Computed properties of Rb2MoI4Br2 (I4/mmm)

This crystal was modelled from Cs2MoCl4Br2 (I4/mmm; itself a constructed crystal) by replacing Cs by Rb, then replacing Cl by I.

How was it computed?
The geometry is from r2SCAN (our DFT code, 500 eV cutoff) under symmetry constraints. Values from PBEsol (our DFT code) and the machine-learned potential MACE-MPA-0 follow a separate relaxation.

Computing times, on virtual CPUs of a shared AMD EPYC server
Method | k-points | One run
r2SCAN (our DFT code) | 7×7×7 | 87 s on 2 CPUs
PBEsol (our DFT code) | 7×7×7 | 1.7 min on 1 CPU
r2SCAN+rVV10 (our DFT code) | 7×7×7 | 66 s on 2 CPUs
HSE06 (VASP) | 4×4×4 | not given
MACE-MPA-0 | n/a | under 1 s on 1 CPU
PBEsol+DMFT (w2dynamics) | 6×6×6 | not given
One run is the wall time to compute the 9-atom cell from scratch, at fixed geometry with those k-points, plus any analysis of its bands, orbitals and charges, which differs between methods. DMFT's k-points and times are for primitive cells, which can have fewer atoms, and one run covers its bands and all the iterations of its loop.

r2SCAN tends to overstate a metal's moments. The formation energy's elemental references include the Br2 molecule and the I2 molecule. The density of states is a broadened average over interpolated bands, and can be 20% or more from the value at the Fermi level itself. Bulk Rb2MoI4Br2 was computed with parallel spins. At its relaxed geometry under PBEsol, the lower of two antiparallel starts ends about 30 meV per magnetic atom higher, and no other order was tried.

Where are the atoms?
The crystal is tetragonal, I4/mmm (No. 139), with a = 8.247 Å, c = 10.294 Å. Its sites are I 8h (0.240, 0.240, 0); Br 4e (0, 0, 0.2445); Mo 2a (0, 0, 0); Rb 4d (0, 1/2, 1/4).

What does the calculation predict?
Property | r2SCAN | PBEsol | MACE-MPA-0
Formation energy (eV/atom) | −1.218 | −1.058 | −1.054
Spin moment per atom (μB) | 0.22 | 0.22 | n/a
Volume per atom (Å³) | 38.90 | 36.42 | 40.28
Density of states at E_F (states/eV per atom) | 0.49 | 0.55 | n/a

It has no band gap in r2SCAN. The hybrid HISS in our DFT code has no result, as its electronic state failed the program's own checks. The hybrid HSE06 in our DFT code has no result, as its electronic state failed the program's own checks. Dynamical mean-field theory (PBEsol+DMFT in w2dynamics; U = 3.7 eV and J = 0.53 eV on Mo d; a static U of 3 eV on Br p and 3 eV on I p) describes the paramagnet at 600 K. Such results depend on U and J, and some true Mott insulators stay metals. The paramagnet is a metal whose quasiparticles are damped, so its mass enhancement is rough. It has a mass enhancement of 3.0 and unscreened d moments of up to 2.0 μB.

What is known of its stability?
At 0 K, r2SCAN finds it unstable, with imaginary vibration at the zone centre (down to 74i cm⁻¹).